Relaxed crystal structures

RhPd7 (Fm-3m), relaxed in r2SCAN:
{"group": "Fm-3m", "cell": {"a": 7.811}, "sites": [["Rh", "4a", 0, 0, 0], ["Pd", "4b", 0.5, 0.5, 0.5], ["Pd", "24d", 0, 0.25, 0.25]]}

RhPd7 (R-3m), relaxed in r2SCAN:
{"group": "R-3m", "cell": {"a": 2.757, "c": 54.238}, "sites": [["Rh", "3a", 0, 0, 0], ["Pd", "6c", 0, 0, 0.3741], ["Pd", "6c", 0, 0, 0.2505], ["Pd", "6c", 0, 0, 0.1248], ["Pd", "3b", 0, 0, 0.5]]}
